Relaxed surfaces of BeSiP2 (Pna21)

Miller indices refer to the conventional cell with roughly a = 6.2 Å, b = 7.2 Å, c = 5.9 Å. A slab's termination, or an adsorbate's site, needn't be the most stable one. Unless it was free, the lattice is the bulk crystal's, which may come from another functional.

A (010) slab (8 Be, 16 P and 8 Si atoms), relaxed in r2SCAN+rVV10:
32
Lattice="5.9474 0 0 0 6.2155 0 0 0 26.4114" pbc="T T F"
P 5.171 5.829 6.712
P 2.202 3.617 6.828
Si 0.107 4.009 7.345
Be 3.191 5.458 7.255
P 2.168 0.495 8.645
Be 5.932 0.468 8.615
P 5.199 2.519 8.737
Si 2.931 2.618 8.691
P 5.221 5.667 10.435
Be 5.929 3.61 10.52
Si 2.954 5.693 10.505
P 2.161 3.587 10.573
Si 5.927 0.479 12.303
Be 2.957 2.56 12.308
P 5.135 2.583 12.258
P 2.245 0.52 12.359
P 2.245 3.627 14.053
Si 5.927 3.587 14.109
Be 2.957 5.668 14.103
P 5.135 5.691 14.153
P 2.161 0.479 15.839
Be 5.929 0.502 15.891
Si 2.954 2.585 15.906
P 5.221 2.559 15.976
P 5.199 5.626 17.675
Si 2.931 5.725 17.721
P 2.168 3.603 17.766
Be 5.932 3.576 17.796
Si 0.107 0.901 19.066
Be 3.191 2.35 19.157
P 2.202 0.509 19.583
P 5.171 2.721 19.7

A (100) slab (8 Be, 16 P and 8 Si atoms), relaxed in r2SCAN+rVV10:
32
Lattice="5.9474 0 0 0 7.1904 0 0 0 24.1104" pbc="T T F"
P 5.234 2.759 6.666
P 5.227 6.248 6.859
Be 3.27 2.719 7.253
Si 3.163 6.322 7.378
Si 5.823 1.01 7.826
P 2.177 1.003 7.881
P 2.127 4.437 7.87
Be 5.858 4.408 7.884
P 5.142 0.832 9.994
Be 2.972 0.88 9.976
Si 2.953 4.473 10.012
P 5.215 4.532 9.971
P 2.23 2.617 11.037
Si 5.906 2.673 11.013
P 2.152 6.328 10.986
Be 5.922 6.283 11.022
Be 2.948 2.687 13.089
P 5.126 2.733 13.125
P 5.204 6.212 13.074
Si 2.932 6.269 13.097
P 2.241 0.937 14.139
Si 5.927 0.878 14.098
P 2.169 4.427 14.116
Be 5.946 4.475 14.134
Be 2.885 0.813 16.227
P 5.101 0.842 16.241
P 5.151 4.598 16.229
Si 2.849 4.605 16.284
Si 0.19 2.727 16.732
Be 0.296 6.315 16.857
P 2.253 2.652 17.251
P 2.26 6.354 17.444

A (120) slab (16 Be, 32 P and 16 Si atoms), relaxed in r2SCAN+rVV10:
64
Lattice="5.9474 0 0 0 14.3608 0 0 0 24.2066" pbc="T T F"
P 2.26 3.601 6.804
P 2.311 7.17 6.833
P 2.244 10.74 6.755
P 2.215 14.336 6.759
Be 0.271 10.763 7.299
Be 0.21 14.341 7.337
Si 0.21 3.593 7.415
Si 0.293 7.196 7.354
Si 2.857 1.742 7.931
Be 2.862 5.386 7.901
P 5.059 5.404 7.946
Be 2.882 9.018 7.855
P 5.105 9.021 7.885
Si 2.878 12.499 7.891
P 5.19 12.546 7.892
P 5.15 1.734 7.957
P 2.148 5.391 9.971
P 2.247 9.031 9.969
Si 5.932 8.989 10.018
Si 0.001 12.542 10.026
P 2.155 1.735 10.078
Be 5.931 1.783 10.067
Be 5.922 5.396 10.061
P 2.258 12.56 10.078
P 5.125 0.026 11.031
P 5.198 3.593 11.005
Si 2.929 3.594 11.065
P 5.202 7.146 11.084
Si 2.932 7.202 11.063
Be 2.947 10.764 11.057
P 5.125 10.765 11.124
Be 2.947 14.334 11.07
P 2.229 0.014 13.122
Si 5.903 3.566 13.142
Be 5.921 7.187 13.137
P 2.151 10.756 13.082
Be 5.921 10.757 13.149
Si 5.906 14.319 13.143
P 2.225 3.568 13.202
P 2.152 7.134 13.175
Be 2.949 1.764 14.145
Be 2.957 5.377 14.139
P 5.128 5.426 14.128
P 5.231 8.961 14.128
P 5.122 1.77 14.236
Si 2.975 8.979 14.181
Si 2.959 12.532 14.188
P 5.221 12.49 14.237
P 2.177 5.426 16.249
P 2.085 1.756 16.261
Be 5.836 1.774 16.306
Si 5.83 5.418 16.275
P 2.216 8.975 16.315
Si 5.852 9.022 16.316
P 2.132 12.5 16.322
Be 5.855 12.503 16.352
Si 3.184 3.567 16.791
Be 3.184 7.18 16.87
Be 3.245 10.758 16.907
Si 3.266 14.325 16.853
P 5.233 3.56 17.402
P 5.189 7.185 17.447
P 5.285 14.351 17.373
P 5.217 10.781 17.451

A (110) slab (12 Be, 24 P and 12 Si atoms), relaxed in r2SCAN+rVV10 with the first 16 atoms held:
48
Lattice="5.9474 0 0 0 9.5045 0 0 0 27.0821" pbc="T T F"
P 2.182 4.342 11.567
Be 0.004 4.401 11.562
Be 2.977 2.353 11.93
P 5.156 2.413 11.925
Be 0.004 7.799 12.733
P 2.182 7.813 12.675
Si 2.974 5.759 13.122
P 5.239 5.781 13.07
Si 0 1.673 13.892
P 2.266 1.727 13.878
Si 2.974 9.146 14.302
P 5.239 9.092 14.317
P 2.266 5.038 15.124
Si 0 5.06 15.073
Be 2.977 3.02 15.461
P 5.156 3.006 15.52
P 2.173 0.295 6.818
P 5.195 7.715 7.089
Be 0.128 0.089 7.276
Be 3.184 8.135 7.554
P 2.202 3.769 7.89
Si 2.881 1.687 8.363
P 5.198 1.707 8.37
Be 0.187 3.605 8.44
Si 5.912 7.149 9.069
P 2.252 7.143 9.194
Si 2.949 5.042 9.548
P 5.218 5.07 9.636
Si 0.004 0.97 10.373
P 2.27 0.98 10.444
Be 2.983 8.464 10.749
P 5.167 8.421 10.821
Be 0.005 8.444 16.255
P 2.178 8.396 16.28
Be 2.978 6.408 16.628
P 5.152 6.462 16.65
P 2.145 2.329 17.37
Be 5.929 2.397 17.443
P 5.208 0.389 17.76
Si 2.95 0.285 17.856
Si 5.877 5.694 18.637
P 2.207 5.752 18.638
Si 3.154 3.771 18.676
P 5.261 3.594 19.137
Si 0.16 8.755 19.39
Be 3.162 7.254 19.744
P 2.25 9.163 19.894
P 5.179 7.018 20.323

A (110) slab (12 Be, 24 P and 12 Si atoms), relaxed in r2SCAN+rVV10 with the first 16 atoms held:
48
Lattice="5.9474 0 0 0 9.5045 0 0 0 27.0821" pbc="T T F"
P 2.182 4.342 11.567
Be 0.004 4.401 11.562
Be 2.977 2.353 11.93
P 5.156 2.413 11.925
Be 0.004 7.799 12.733
P 2.182 7.813 12.675
Si 2.974 5.759 13.122
P 5.239 5.781 13.07
Si 0 1.673 13.892
P 2.266 1.727 13.878
Si 2.974 9.146 14.302
P 5.239 9.092 14.317
P 2.266 5.038 15.124
Si 0 5.06 15.073
Be 2.977 3.02 15.461
P 5.156 3.006 15.52
P 2.171 0.283 6.838
P 5.211 7.7 7.086
Be 0.124 0.091 7.277
Be 3.212 8.129 7.551
P 2.205 3.77 7.888
Si 2.887 1.69 8.371
P 5.197 1.708 8.372
Be 0.191 3.606 8.438
Si 5.919 7.148 9.073
P 2.258 7.143 9.195
Si 2.953 5.041 9.548
P 5.221 5.068 9.637
Si 0.006 0.97 10.375
P 2.27 0.977 10.447
P 5.168 8.422 10.821
Be 2.988 8.464 10.751
Be 0.003 8.439 16.254
P 2.176 8.392 16.275
Be 2.975 6.402 16.63
P 5.15 6.458 16.651
P 2.151 2.347 17.368
Be 5.938 2.404 17.445
Si 2.931 0.297 17.84
P 5.194 0.399 17.758
P 2.214 5.736 18.628
Si 5.886 5.682 18.633
Si 3.127 3.731 18.786
P 5.271 3.595 19.142
Si 0.15 8.739 19.357
Be 3.148 7.245 19.731
P 2.229 9.152 19.874
P 5.165 7.022 20.312

A (210) slab (16 Be, 32 P and 16 Si atoms), relaxed in r2SCAN+rVV10 with the first 24 atoms held:
64
Lattice="5.9474 0 0 0 15.6665 0 0 0 24.6841" pbc="T T F"
Si 2.974 15.459 10.425
P 5.239 15.495 10.383
P 2.182 1.885 10.615
Be 0.004 1.855 10.667
Be 2.977 5.967 11.119
P 5.156 6.025 11.132
Be 0.004 8.031 11.383
P 2.182 7.973 11.37
Be 2.977 12.143 11.835
P 5.156 12.113 11.886
Si 0 14.206 12.076
P 2.266 14.169 12.119
P 5.239 2.612 12.565
Si 2.974 2.668 12.568
Si 0 4.729 12.787
P 2.266 4.785 12.789
P 5.239 8.895 13.236
Si 2.974 8.858 13.278
Be 0.004 10.921 13.519
P 2.182 10.952 13.468
Be 2.977 15.033 13.971
P 5.156 15.092 13.985
Be 0.004 1.431 14.236
P 2.182 1.372 14.222
P 5.209 0.07 6.719
P 2.232 2.38 6.929
Si 3.142 0.446 7.334
Si 0.154 1.906 7.446
P 5.199 6.405 7.475
P 2.178 8.554 7.702
P 5.254 12.543 8.049
Si 3.111 6.632 8.06
Be 0.147 8.203 8.196
P 2.144 14.538 8.496
Be 5.883 14.538 8.537
Be 3.282 12.708 8.62
Be 2.963 3.01 8.944
P 5.122 3.066 9.026
P 2.228 5.022 9.236
Si 5.916 5.173 9.206
Si 2.96 9.29 9.713
P 5.221 9.296 9.735
Si 5.906 11.456 9.848
P 2.244 11.399 9.92
P 5.15 5.547 14.723
Be 2.96 5.517 14.753
P 2.253 7.56 14.965
Si 5.914 7.667 15.021
P 5.218 11.654 15.43
Si 2.93 11.611 15.523
P 2.24 13.771 15.585
Si 5.926 13.759 15.652
Be 0.276 4.214 15.994
Si 2.857 2.419 16.139
P 5.153 2.384 16.107
P 2.252 4.477 16.485
Be 3.135 8.76 16.513
Be 0.233 10.23 16.711
P 5.168 8.409 16.937
Be 3.119 14.892 17.116
Si 0.143 0.777 17.234
P 2.236 10.501 17.263
P 5.142 14.528 17.633
P 2.213 1.017 17.794

A (320) slab (24 Be, 48 P and 24 Si atoms), relaxed in r2SCAN+rVV10 with the first 48 atoms held:
96
Lattice="5.9474 0 0 0 24.8968 0 0 0 24.5817" pbc="T T F"
Be 2.977 3.614 10.487
P 5.156 3.59 10.541
Si 0 5.691 10.49
P 2.266 5.659 10.536
Si 2.974 9.849 10.505
P 5.239 9.793 10.509
Si 0 11.921 10.487
P 2.266 11.977 10.482
Si 2.974 16.079 10.501
P 5.239 16.111 10.455
Be 0.004 18.156 10.505
P 2.182 18.181 10.45
Be 2.977 22.293 10.483
P 5.156 22.353 10.489
P 2.182 24.314 10.502
Be 0.004 24.374 10.509
P 2.182 2.617 12.245
Si 2.974 0.516 12.297
P 5.239 0.548 12.25
Be 0.004 2.593 12.3
Be 2.977 6.729 12.278
P 5.156 6.789 12.284
Be 0.004 8.811 12.304
P 2.182 8.751 12.297
Be 2.977 12.947 12.282
P 5.156 12.923 12.336
Si 0 15.024 12.285
P 2.266 14.993 12.331
P 5.239 19.126 12.304
Si 2.974 19.182 12.3
Si 0 21.255 12.282
P 2.266 21.311 12.277
P 5.239 9.881 14.045
P 2.182 11.951 14.04
Si 2.974 3.619 14.095
P 5.239 3.563 14.099
Si 0 5.691 14.077
P 2.266 5.747 14.072
Si 2.974 9.849 14.092
Be 0.004 11.926 14.095
Be 2.977 16.063 14.073
P 5.156 16.123 14.079
Be 0.004 18.144 14.099
P 2.182 18.084 14.093
Be 2.977 22.281 14.077
P 5.156 22.256 14.132
P 2.266 24.326 14.127
Si 0 24.358 14.08
P 5.216 3.584 6.711
P 2.175 24.458 6.808
P 2.191 5.714 6.851
P 5.196 22.284 6.9
Be 3.223 3.941 7.249
Be 0.158 5.398 7.26
Si 3.126 22.605 7.424
Be 0.152 24.147 7.367
Si 5.908 2.697 8.575
Si 2.898 6.768 8.645
P 5.207 6.771 8.646
P 2.244 8.915 8.611
P 5.252 12.878 8.634
P 5.248 19.001 8.644
Si 2.957 0.551 8.692
P 2.249 2.666 8.669
P 2.242 15.087 8.683
P 2.188 21.14 8.729
Si 5.839 21.091 8.713
P 5.219 0.541 8.758
Be 3.267 19.344 9.038
Be 0.228 8.604 9.051
Be 3.255 13.292 9.085
Be 0.222 14.705 9.098
Si 0.188 8.469 15.438
Be 0.33 2.413 15.542
Be 3.168 6.962 15.498
Si 3.221 13.16 15.508
Be 2.918 0.641 15.819
P 5.215 19.305 15.849
P 2.157 21.283 15.848
P 5.129 0.615 15.88
Si 5.879 14.99 15.886
P 2.215 15.053 15.939
Si 2.953 19.174 15.905
Be 5.944 21.344 15.921
P 2.311 2.69 16.011
P 5.192 6.61 16.025
P 2.265 8.833 15.981
P 5.287 12.828 16.005
Si 0.159 17.87 17.225
Si 0.187 24.082 17.213
Be 3.174 16.327 17.287
Si 3.139 22.623 17.29
P 5.189 15.979 17.801
P 2.251 18.169 17.786
P 5.22 22.205 17.837
P 2.251 24.545 17.769

A (110) slab (24 Be, 48 P and 24 Si atoms), relaxed in r2SCAN+rVV10:
96
Lattice="5.9474 0 0 0 19.0089 0 0 0 28.1945" pbc="T T F"
P 2.215 0.342 6.723
P 5.211 17.23 7.018
Be 0.211 0.09 7.222
Be 3.226 17.672 7.481
P 2.22 3.76 7.855
P 2.152 13.31 7.881
Si 2.895 1.648 8.328
P 5.199 1.687 8.332
P 5.167 11.187 8.34
Be 0.218 3.55 8.406
Be 0.123 13.122 8.466
Si 3.082 11.603 8.819
Si 5.897 16.711 9.007
P 2.252 7.157 9.12
P 2.232 16.703 9.12
Si 2.859 5.021 9.549
P 5.152 5.004 9.573
Si 2.943 14.643 9.562
P 5.203 14.626 9.612
Si 0.188 6.938 9.659
Si 0.003 0.978 10.348
P 2.263 0.992 10.413
P 2.205 10.419 10.433
Si 5.892 10.523 10.352
Be 2.979 17.981 10.734
Be 2.929 8.405 10.757
P 5.098 8.467 10.838
P 5.155 17.937 10.782
P 2.16 13.869 11.546
Be 5.929 13.939 11.545
P 2.162 4.319 11.576
Be 5.941 4.372 11.593
Be 2.959 2.324 11.94
P 5.136 2.397 11.912
Be 2.952 11.895 11.933
P 5.128 11.933 11.923
P 2.155 7.794 12.688
P 2.168 17.333 12.656
Be 5.937 17.325 12.695
Be 5.931 7.776 12.783
Si 2.945 5.727 13.131
P 5.211 5.769 13.083
Si 2.95 15.29 13.105
P 5.217 15.299 13.058
P 2.254 1.726 13.898
Si 5.937 1.677 13.891
P 2.234 11.223 13.865
Si 5.914 11.186 13.889
Si 2.94 9.137 14.305
P 5.208 9.1 14.329
Si 2.963 18.646 14.304
P 5.228 18.598 14.296
P 2.244 5.024 15.137
Si 5.924 5.034 15.09
P 2.237 14.554 15.112
Si 5.918 14.596 15.064
Be 2.958 12.547 15.412
Be 2.963 2.998 15.499
P 5.142 2.99 15.539
P 5.129 12.529 15.507
P 2.155 8.391 16.271
Be 5.926 8.429 16.262
P 2.162 17.927 16.282
Be 5.932 18 16.254
Be 2.956 6.385 16.65
P 5.134 6.455 16.649
Be 2.967 15.952 16.602
P 5.136 16.005 16.618
P 2.181 2.387 17.413
P 2.125 11.856 17.357
Be 5.903 11.919 17.437
Be 0.005 2.343 17.461
Si 2.976 0.337 17.846
P 5.237 0.322 17.781
Si 2.918 9.801 17.843
P 5.179 9.904 17.761
Si 3.161 13.386 18.536
P 2.229 5.697 18.582
Si 5.917 5.68 18.633
P 2.178 15.319 18.621
Si 5.833 15.303 18.646
P 5.206 3.621 19.075
P 5.226 13.167 19.074
Si 2.923 3.612 19.187
Si 0.109 8.72 19.375
Be 3.097 7.202 19.728
Be 3.192 16.773 19.789
P 2.194 9.136 19.855
P 2.225 18.637 19.862
Si 5.869 18.675 19.866
P 5.126 7.013 20.314
P 5.194 16.564 20.339
Be 0.252 2.652 20.713
Be 3.184 1.224 20.973
P 2.237 3.094 21.176
P 5.189 0.973 21.471

A (210) slab (32 Be, 64 P and 32 Si atoms), relaxed in r2SCAN+rVV10:
128
Lattice="5.9474 0 0 0 31.3331 0 0 0 25.3543" pbc="T T F"
P 5.172 0.097 6.764
P 2.196 2.404 6.985
Si 3.112 0.479 7.398
Si 0.124 1.917 7.522
P 5.18 6.374 7.524
P 5.161 22.06 7.508
P 2.164 8.538 7.72
P 2.143 24.213 7.675
Si 3.094 6.628 8.106
P 5.215 12.535 8.06
Si 3.089 22.285 8.071
P 5.221 28.249 8.06
Be 0.135 8.186 8.22
Be 0.119 23.847 8.187
P 2.186 14.624 8.384
Be 3.217 12.815 8.615
Be 3.252 28.406 8.646
P 2.116 30.235 8.567
Be 5.856 30.233 8.574
Be 0.152 14.284 8.811
P 5.205 18.583 8.8
Be 2.938 3.008 9.012
P 5.099 3.053 9.12
Si 5.801 20.637 9.153
P 2.152 20.676 9.183
P 2.21 5.023 9.3
Si 5.896 5.163 9.267
Be 3.23 18.841 9.301
Si 2.955 9.31 9.725
Si 2.926 24.973 9.653
P 5.188 24.979 9.711
P 5.214 9.287 9.753
Si 5.906 11.452 9.819
Si 5.885 27.131 9.828
P 2.247 11.412 9.915
P 2.22 27.079 9.935
Si 2.929 15.375 10.297
P 5.215 15.492 10.347
P 5.196 31.163 10.434
Be 5.91 17.539 10.545
Si 2.935 31.121 10.521
P 2.154 17.499 10.557
P 2.137 1.878 10.679
Be 5.912 1.829 10.784
Be 2.955 21.637 11.059
P 5.128 21.688 11.067
Be 2.959 5.987 11.178
P 5.134 6.038 11.178
P 2.148 23.652 11.311
Be 5.915 23.697 11.331
P 2.168 7.99 11.379
Be 5.94 8.064 11.402
Be 2.984 12.143 11.847
P 5.165 12.106 11.874
Be 2.964 27.8 11.857
P 5.138 27.78 11.876
Si 5.939 14.203 12.045
P 2.261 14.18 12.104
Si 5.901 29.863 12.13
P 2.224 29.815 12.18
Si 2.947 18.298 12.494
P 5.215 18.256 12.514
P 5.197 2.638 12.643
Si 2.925 2.686 12.64
P 2.223 20.426 12.712
Si 5.898 20.379 12.714
P 2.241 4.808 12.84
Si 5.921 4.767 12.86
P 5.235 8.885 13.25
Si 2.927 24.534 13.225
P 5.198 24.583 13.174
Si 2.965 8.861 13.31
Be 0.01 10.922 13.507
P 2.192 10.958 13.48
P 2.165 26.618 13.479
Be 5.938 26.597 13.497
Be 2.966 15 13.952
P 5.142 15.075 13.975
Be 2.941 30.7 14.024
P 5.122 30.746 14.043
P 2.16 17.027 14.177
Be 5.933 17.077 14.176
P 2.155 1.376 14.287
Be 5.928 1.428 14.295
Be 2.939 21.235 14.57
P 5.111 21.187 14.675
Be 2.936 5.526 14.81
P 5.128 5.566 14.797
Si 5.908 23.277 14.834
P 2.222 23.234 14.92
P 2.241 7.572 15.007
Si 5.903 7.689 15.057
P 5.221 11.652 15.439
P 5.194 27.318 15.419
Si 2.932 11.613 15.535
Si 2.911 27.266 15.527
P 2.24 13.777 15.602
Si 5.928 13.755 15.629
P 2.214 29.418 15.644
Si 5.9 29.425 15.701
Be 0.256 4.223 16.054
Si 2.922 17.902 16.088
P 5.183 18.041 16.054
Si 2.828 2.427 16.201
P 5.126 2.388 16.171
P 2.125 20.012 16.234
Be 5.911 20.056 16.342
Be 3.126 8.78 16.544
P 2.231 4.482 16.554
Be 0.243 10.249 16.739
Be 0.278 25.991 16.709
Be 2.883 24.165 16.78
P 5.09 24.162 16.788
P 5.16 8.441 16.97
Be 3.109 14.878 17.134
Si 0.12 16.437 17.248
Be 3.093 30.551 17.167
Si 0.116 0.78 17.283
P 2.241 10.53 17.295
P 2.247 26.149 17.294
P 5.138 14.527 17.635
P 5.117 30.185 17.679
P 2.187 1.005 17.846
P 2.206 16.69 17.83
Si 3.098 21.147 17.833
Si 0.138 22.585 17.956
P 5.169 20.66 18.369
P 2.199 22.967 18.59
